Relaxed structures from a DFT study of SiH2I2 adsorbed on Mo(110), with half a layer of O in threefold hollows (2×1)

They can include metastable forms and reference structures, such as a clean host or a free molecule. Learned potentials proposed many of the starting structures, and made any amorphous part.

A slab (H2I2Mo64O8Si), relaxed in r2SCAN+rVV10 with the first 32 atoms held:
77
Lattice="10.8912 0 0 -3.6304 10.2683 0 0 0 29" pbc="T T F"
Mo 0.908 1.284 5
Mo 3.63 1.284 5
Mo 6.353 1.284 5
Mo 9.076 1.284 5
Mo 0 3.851 5
Mo 2.723 3.851 5
Mo 5.446 3.851 5
Mo 8.168 3.851 5
Mo -0.908 6.418 5
Mo 1.815 6.418 5
Mo 4.538 6.418 5
Mo 7.261 6.418 5
Mo -1.815 8.985 5
Mo 0.908 8.985 5
Mo 3.63 8.985 5
Mo 6.353 8.985 5
Mo 0 0 7.223
Mo 2.723 0 7.223
Mo 5.446 0 7.223
Mo 8.168 0 7.223
Mo -0.908 2.567 7.223
Mo 1.815 2.567 7.223
Mo 4.538 2.567 7.223
Mo 7.261 2.567 7.223
Mo -1.815 5.134 7.223
Mo 0.908 5.134 7.223
Mo 3.63 5.134 7.223
Mo 6.353 5.134 7.223
Mo -2.723 7.701 7.223
Mo 0 7.701 7.223
Mo 2.723 7.701 7.223
Mo 5.446 7.701 7.223
Mo 3.611 1.297 9.424
Mo 9.057 1.304 9.425
Mo 2.706 3.867 9.433
Mo 8.145 3.863 9.426
Mo 1.804 6.435 9.445
Mo 7.242 6.43 9.423
Mo 0.893 8.993 9.44
Mo 6.336 9.002 9.421
Mo 0.905 1.292 9.483
Mo 6.345 1.293 9.483
Mo -0.004 3.859 9.479
Mo 5.437 3.861 9.485
Mo -0.912 6.426 9.481
Mo 4.525 6.429 9.496
Mo -1.817 8.989 9.482
Mo 3.626 8.994 9.487
Mo 5.339 0.089 11.619
Mo 10.788 0.08 11.622
Mo 4.425 2.643 11.624
Mo 9.865 2.649 11.63
Mo 8.948 5.202 11.619
Mo 8.054 7.786 11.621
Mo 1.828 2.533 11.689
Mo 7.273 2.535 11.702
Mo 0.905 5.093 11.675
Mo 6.365 5.1 11.691
Mo 3.506 5.19 11.673
Mo 0.012 7.674 11.714
Mo 5.476 7.675 11.681
Mo 2.608 7.772 11.685
Mo -0.89 10.237 11.696
Mo 4.559 10.245 11.685
O 1.303 0.91 12.812
O 6.748 0.903 12.818
O 0.396 3.474 12.813
O 5.836 3.473 12.824
O -0.534 6.014 12.805
O 4.966 6.075 12.811
O -1.431 8.616 12.815
O 4.099 8.642 12.814
I 1.577 7.919 14.745
I 3.164 4.223 15.023
H 0.025 5.074 15.166
Si 1.283 5.641 15.677
H 1.312 5.807 17.144

A slab (H2I2Mo64O8Si), relaxed in r2SCAN+rVV10 with the first 32 atoms held:
77
Lattice="10.8912 0 0 -3.6304 10.2683 0 0 0 29" pbc="T T F"
Mo 0.908 1.284 5
Mo 3.63 1.284 5
Mo 6.353 1.284 5
Mo 9.076 1.284 5
Mo 0 3.851 5
Mo 2.723 3.851 5
Mo 5.446 3.851 5
Mo 8.168 3.851 5
Mo -0.908 6.418 5
Mo 1.815 6.418 5
Mo 4.538 6.418 5
Mo 7.261 6.418 5
Mo -1.815 8.985 5
Mo 0.908 8.985 5
Mo 3.63 8.985 5
Mo 6.353 8.985 5
Mo 0 0 7.223
Mo 2.723 0 7.223
Mo 5.446 0 7.223
Mo 8.168 0 7.223
Mo -0.908 2.567 7.223
Mo 1.815 2.567 7.223
Mo 4.538 2.567 7.223
Mo 7.261 2.567 7.223
Mo -1.815 5.134 7.223
Mo 0.908 5.134 7.223
Mo 3.63 5.134 7.223
Mo 6.353 5.134 7.223
Mo -2.723 7.701 7.223
Mo 0 7.701 7.223
Mo 2.723 7.701 7.223
Mo 5.446 7.701 7.223
Mo 3.61 1.298 9.432
Mo 9.055 1.301 9.412
Mo 8.148 3.861 9.415
Mo 1.809 6.43 9.443
Mo 7.242 6.434 9.417
Mo 0.907 8.997 9.436
Mo 6.343 9.008 9.418
Mo 0.905 1.293 9.482
Mo 6.348 1.29 9.479
Mo -0.014 3.853 9.469
Mo 2.711 3.868 9.458
Mo 5.426 3.866 9.491
Mo -0.905 6.421 9.469
Mo 4.524 6.433 9.508
Mo -1.819 8.991 9.482
Mo 3.63 8.998 9.471
Mo 5.334 0.072 11.627
Mo 10.792 0.093 11.628
Mo 4.429 2.624 11.647
Mo 9.865 2.64 11.606
Mo 6.383 5.089 11.645
Mo 8.919 5.207 11.636
Mo 8.055 7.788 11.624
Mo 1.819 2.525 11.705
Mo 7.269 2.529 11.682
Mo 0.916 5.101 11.696
Mo 3.505 5.182 11.686
Mo -0.005 7.692 11.658
Mo 2.62 7.747 11.691
Mo 5.462 7.681 11.656
Mo -0.88 10.246 11.697
Mo 4.562 10.23 11.675
O 1.302 0.903 12.82
O 6.763 0.904 12.795
O 0.362 3.436 12.812
O 5.848 3.477 12.813
O -0.536 6.057 12.752
O -1.408 8.625 12.802
O 4.13 8.65 12.827
O 5.273 6.084 13.119
I 2.263 6.105 14.138
Si 5.558 5.978 14.744
I 8.032 5.842 14.892
H 5.024 4.742 15.334
H 5.168 7.217 15.436

A slab (H2I2Mo64O8Si), relaxed in r2SCAN+rVV10 with the first 32 atoms held:
77
Lattice="10.8912 0 0 -3.6304 10.2683 0 0 0 29" pbc="T T F"
Mo 0.908 1.284 5
Mo 3.63 1.284 5
Mo 6.353 1.284 5
Mo 9.076 1.284 5
Mo 0 3.851 5
Mo 2.723 3.851 5
Mo 5.446 3.851 5
Mo 8.168 3.851 5
Mo -0.908 6.418 5
Mo 1.815 6.418 5
Mo 4.538 6.418 5
Mo 7.261 6.418 5
Mo -1.815 8.985 5
Mo 0.908 8.985 5
Mo 3.63 8.985 5
Mo 6.353 8.985 5
Mo 0 0 7.223
Mo 2.723 0 7.223
Mo 5.446 0 7.223
Mo 8.168 0 7.223
Mo -0.908 2.567 7.223
Mo 1.815 2.567 7.223
Mo 4.538 2.567 7.223
Mo 7.261 2.567 7.223
Mo -1.815 5.134 7.223
Mo 0.908 5.134 7.223
Mo 3.63 5.134 7.223
Mo 6.353 5.134 7.223
Mo -2.723 7.701 7.223
Mo 0 7.701 7.223
Mo 2.723 7.701 7.223
Mo 5.446 7.701 7.223
Mo 9.053 1.294 9.399
Mo 8.135 3.878 9.41
Mo 7.236 6.427 9.39
Mo 6.34 9.009 9.393
Mo 0.898 1.281 9.456
Mo 3.622 1.295 9.462
Mo 6.342 1.307 9.475
Mo 2.716 3.84 9.458
Mo 0.002 3.857 9.462
Mo 5.441 3.852 9.494
Mo -0.912 6.416 9.458
Mo 4.521 6.434 9.508
Mo 1.804 6.452 9.451
Mo -1.811 8.996 9.465
Mo 0.918 8.989 9.47
Mo 3.609 8.989 9.532
Mo 10.797 0.148 11.591
Mo 9.868 2.636 11.587
Mo 3.445 5.086 11.559
Mo 8.921 5.255 11.579
Mo 5.533 7.729 11.572
Mo 8.073 7.807 11.567
Mo 5.324 0.049 11.689
Mo 1.811 2.532 11.745
Mo 7.293 2.548 11.65
Mo 4.486 2.575 11.742
Mo 0.854 5.096 11.672
Mo 6.388 5.173 11.736
Mo 0.002 7.679 11.707
Mo -0.926 10.259 11.685
Mo 4.574 10.267 11.663
Mo 2.627 7.615 11.852
O 6.885 0.962 12.812
O 0.293 3.471 12.784
O 6.002 3.531 12.822
O -0.553 5.998 12.802
O -1.49 8.604 12.777
O 1.284 0.861 12.853
O 4.385 8.627 13.128
O 5.659 6.405 13.371
H 3.079 6.497 13.36
Si 4.375 7.194 13.96
I 3.239 3.441 14.121
I 1.321 8.85 14.146
H 4.252 7.278 15.421

A slab (H2I2Mo64O8Si), relaxed in rev-vdW-DF2 with the first 32 atoms held:
77
Lattice="10.9054 0 0 -3.6351 10.2817 0 0 0 29.0377" pbc="T T F"
Mo 0.909 1.286 5.007
Mo 3.635 1.286 5.007
Mo 6.361 1.286 5.007
Mo 9.088 1.286 5.007
Mo 0 3.856 5.007
Mo 2.727 3.856 5.007
Mo 5.453 3.856 5.007
Mo 8.179 3.856 5.007
Mo -0.909 6.426 5.007
Mo 1.817 6.426 5.007
Mo 4.544 6.426 5.007
Mo 7.27 6.426 5.007
Mo -1.817 8.997 5.007
Mo 0.909 8.997 5.007
Mo 3.635 8.997 5.007
Mo 6.361 8.997 5.007
Mo 0 0 7.232
Mo 2.727 0 7.232
Mo 5.453 0 7.232
Mo 8.179 0 7.232
Mo -0.909 2.57 7.232
Mo 1.817 2.57 7.232
Mo 4.544 2.57 7.232
Mo 7.27 2.57 7.232
Mo -1.817 5.141 7.232
Mo 0.909 5.141 7.232
Mo 3.635 5.141 7.232
Mo 6.361 5.141 7.232
Mo -2.727 7.711 7.232
Mo 0 7.711 7.232
Mo 2.727 7.711 7.232
Mo 5.453 7.711 7.232
Mo 3.611 1.302 9.435
Mo 9.069 1.299 9.44
Mo 2.704 3.87 9.435
Mo 1.799 6.441 9.434
Mo 0.891 9.019 9.431
Mo 6.34 9.013 9.439
Mo 0.895 1.293 9.501
Mo 6.357 1.295 9.49
Mo -0.015 3.872 9.503
Mo 5.446 3.862 9.493
Mo 8.165 3.876 9.454
Mo -0.916 6.435 9.503
Mo 4.543 6.433 9.495
Mo 7.261 6.434 9.455
Mo -1.825 9.007 9.49
Mo 3.628 9.003 9.493
Mo 5.338 0.089 11.64
Mo 4.417 2.646 11.636
Mo 9.879 2.655 11.649
Mo 3.505 5.224 11.641
Mo 2.619 7.801 11.637
Mo 8.069 7.805 11.629
Mo 10.786 0.083 11.657
Mo 1.819 2.545 11.706
Mo 7.266 2.535 11.695
Mo 0.918 5.117 11.699
Mo 6.351 5.113 11.702
Mo 8.959 5.195 11.746
Mo 0.021 7.694 11.683
Mo 5.462 7.686 11.709
Mo -0.904 10.261 11.701
Mo 4.551 10.255 11.703
O 1.309 0.917 12.842
O 6.762 0.907 12.838
O 0.404 3.486 12.846
O 5.83 3.461 12.827
O 4.932 6.047 12.833
O -1.391 8.624 12.831
O 4.032 8.631 12.841
O -0.42 6.109 12.854
I 8.193 4.776 14.692
I 6.712 8.529 15.075
H -1.051 7.564 15.24
Si -2.349 7.032 15.711
H 8.487 6.81 17.179

A slab (H2I2Mo64O8Si), relaxed in vdW-DF2 with the first 32 atoms held:
77
Lattice="11.1831 0 0 -3.7277 10.5435 0 0 0 29.7772" pbc="T T F"
Mo 0.932 1.318 5.134
Mo 3.727 1.318 5.134
Mo 6.523 1.318 5.134
Mo 9.319 1.318 5.134
Mo 0 3.954 5.134
Mo 2.796 3.954 5.134
Mo 5.592 3.954 5.134
Mo 8.387 3.954 5.134
Mo -0.932 6.59 5.134
Mo 1.864 6.59 5.134
Mo 4.66 6.59 5.134
Mo 7.456 6.59 5.134
Mo -1.864 9.226 5.134
Mo 0.932 9.226 5.134
Mo 3.727 9.226 5.134
Mo 6.523 9.226 5.134
Mo 0 0 7.417
Mo 2.796 0 7.417
Mo 5.592 0 7.417
Mo 8.387 0 7.417
Mo -0.932 2.636 7.417
Mo 1.864 2.636 7.417
Mo 4.66 2.636 7.417
Mo 7.456 2.636 7.417
Mo -1.864 5.272 7.417
Mo 0.932 5.272 7.417
Mo 3.727 5.272 7.417
Mo 6.523 5.272 7.417
Mo -2.796 7.907 7.417
Mo 0 7.907 7.417
Mo 2.796 7.907 7.417
Mo 5.592 7.907 7.417
Mo 0.926 1.325 9.743
Mo 3.706 1.335 9.681
Mo 6.521 1.326 9.738
Mo 9.299 1.334 9.681
Mo -0.005 3.964 9.741
Mo 2.774 3.97 9.682
Mo 5.589 3.962 9.739
Mo 8.368 3.972 9.685
Mo -0.937 6.595 9.746
Mo 1.844 6.606 9.682
Mo 4.659 6.598 9.74
Mo 7.438 6.604 9.686
Mo -1.867 9.235 9.736
Mo 0.912 9.243 9.68
Mo 3.724 9.233 9.739
Mo 6.502 9.244 9.68
Mo 5.46 0.087 11.944
Mo 11.05 0.085 11.95
Mo 4.524 2.718 11.943
Mo 10.119 2.723 11.943
Mo 3.591 5.354 11.945
Mo 2.665 7.996 11.944
Mo 8.255 8.001 11.93
Mo 1.893 2.598 12.014
Mo 7.483 2.594 12.005
Mo 0.964 5.234 12.013
Mo 6.55 5.232 12.009
Mo 9.185 5.346 11.972
Mo 0.038 7.872 12.007
Mo 5.622 7.87 12.011
Mo -0.901 10.507 12.011
Mo 4.689 10.505 12.008
O 1.341 0.929 13.136
O 6.935 0.926 13.135
O 0.408 3.564 13.138
O 5.996 3.554 13.129
O -0.504 6.217 13.139
O 5.064 6.195 13.129
O -1.445 8.833 13.132
O 4.137 8.838 13.136
H -1.201 7.712 15.64
I 8.297 4.885 15.712
I 6.859 8.749 15.799
Si -2.395 7.256 16.369
H -2.224 7.28 17.832

A slab (H2I2Mo64O8Si), relaxed in rev-vdW-DF2 with the first 32 atoms held:
77
Lattice="10.9054 0 0 -3.6351 10.2817 0 0 0 29.0377" pbc="T T F"
Mo 0.909 1.286 5.007
Mo 3.635 1.286 5.007
Mo 6.361 1.286 5.007
Mo 9.088 1.286 5.007
Mo 0 3.856 5.007
Mo 2.727 3.856 5.007
Mo 5.453 3.856 5.007
Mo 8.179 3.856 5.007
Mo -0.909 6.426 5.007
Mo 1.817 6.426 5.007
Mo 4.544 6.426 5.007
Mo 7.27 6.426 5.007
Mo -1.817 8.997 5.007
Mo 0.909 8.997 5.007
Mo 3.635 8.997 5.007
Mo 6.361 8.997 5.007
Mo 0 0 7.232
Mo 2.727 0 7.232
Mo 5.453 0 7.232
Mo 8.179 0 7.232
Mo -0.909 2.57 7.232
Mo 1.817 2.57 7.232
Mo 4.544 2.57 7.232
Mo 7.27 2.57 7.232
Mo -1.817 5.141 7.232
Mo 0.909 5.141 7.232
Mo 3.635 5.141 7.232
Mo 6.361 5.141 7.232
Mo -2.727 7.711 7.232
Mo 0 7.711 7.232
Mo 2.727 7.711 7.232
Mo 5.453 7.711 7.232
Mo 3.618 1.3 9.413
Mo 2.71 3.858 9.406
Mo 1.806 6.444 9.4
Mo 0.892 9.016 9.399
Mo 3.621 9.004 9.447
Mo 0.894 1.292 9.513
Mo 6.367 1.294 9.485
Mo 9.085 1.295 9.496
Mo -0.012 3.874 9.49
Mo 5.442 3.863 9.483
Mo 8.156 3.878 9.476
Mo -0.919 6.437 9.504
Mo 4.552 6.427 9.476
Mo 7.264 6.436 9.486
Mo -1.83 9.013 9.5
Mo 6.348 9.012 9.471
Mo 5.354 0.09 11.6
Mo 4.421 2.68 11.613
Mo 3.507 5.246 11.591
Mo 5.423 7.73 11.61
Mo 2.612 7.832 11.55
Mo 1.843 2.514 11.677
Mo 7.209 2.579 11.698
Mo 9.861 2.688 11.729
Mo 0.97 5.089 11.656
Mo 9.02 5.143 11.728
Mo 0.036 7.669 11.653
Mo 8.043 7.829 11.744
Mo -0.853 10.241 11.659
Mo 10.861 0.003 11.752
Mo 6.327 5.183 11.803
Mo 4.537 10.271 11.775
O 1.469 0.902 12.848
O 6.693 0.929 12.823
O 0.513 3.501 12.845
O -0.335 6.043 12.816
O -1.289 8.636 12.841
O 5.815 3.47 12.86
O 4.762 5.99 13.147
O 3.984 8.425 13.126
I 9.58 0.922 14.103
I 7.858 5.959 14.139
Si 4.253 7.175 14.221
H 2.984 6.774 14.875
H 5.333 7.541 15.167

A slab (H2I2Mo64O8Si), relaxed in vdW-DF2 with the first 32 atoms held:
77
Lattice="11.1831 0 0 -3.7277 10.5435 0 0 0 29.7772" pbc="T T F"
Mo 0.932 1.318 5.134
Mo 3.727 1.318 5.134
Mo 6.523 1.318 5.134
Mo 9.319 1.318 5.134
Mo 0 3.954 5.134
Mo 2.796 3.954 5.134
Mo 5.592 3.954 5.134
Mo 8.387 3.954 5.134
Mo -0.932 6.59 5.134
Mo 1.864 6.59 5.134
Mo 4.66 6.59 5.134
Mo 7.456 6.59 5.134
Mo -1.864 9.226 5.134
Mo 0.932 9.226 5.134
Mo 3.727 9.226 5.134
Mo 6.523 9.226 5.134
Mo 0 0 7.417
Mo 2.796 0 7.417
Mo 5.592 0 7.417
Mo 8.387 0 7.417
Mo -0.932 2.636 7.417
Mo 1.864 2.636 7.417
Mo 4.66 2.636 7.417
Mo 7.456 2.636 7.417
Mo -1.864 5.272 7.417
Mo 0.932 5.272 7.417
Mo 3.727 5.272 7.417
Mo 6.523 5.272 7.417
Mo -2.796 7.907 7.417
Mo 0 7.907 7.417
Mo 2.796 7.907 7.417
Mo 5.592 7.907 7.417
Mo 2.768 3.946 9.632
Mo 0.923 9.233 9.643
Mo 3.719 1.322 9.659
Mo 6.519 1.328 9.706
Mo 9.328 1.325 9.749
Mo -0.019 3.976 9.738
Mo 5.572 3.963 9.723
Mo 8.342 3.994 9.724
Mo -0.934 6.601 9.75
Mo 1.861 6.606 9.65
Mo 4.666 6.584 9.747
Mo 7.448 6.604 9.747
Mo -1.866 9.243 9.742
Mo 3.708 9.233 9.694
Mo 6.52 9.234 9.695
Mo 0.93 1.318 9.752
Mo 5.54 0.022 11.896
Mo 8.449 0.068 11.938
Mo 4.521 2.722 11.888
Mo 3.576 5.283 11.896
Mo 2.719 7.997 11.891
Mo 5.574 7.988 11.879
Mo 1.911 2.555 11.977
Mo 7.414 2.649 11.975
Mo 10.104 2.834 12.022
Mo 0.994 5.199 11.958
Mo 0.072 7.846 11.951
Mo 8.215 8.061 12.019
Mo -0.828 10.486 11.964
Mo 9.207 5.264 12.051
Mo 7.427 10.532 12.062
Mo 6.406 5.293 12.18
O 1.522 0.917 13.147
O 6.919 0.918 13.065
O -0.368 6.177 13.107
O -1.309 8.836 13.122
O 5.982 3.468 13.159
O 0.53 3.565 13.154
O 4.057 8.175 13.574
O 4.611 5.642 13.678
I 9.83 0.752 14.532
I 8.006 6.101 14.557
Si 4.168 6.91 14.672
H 2.852 6.64 15.28
H 5.199 7.2 15.682
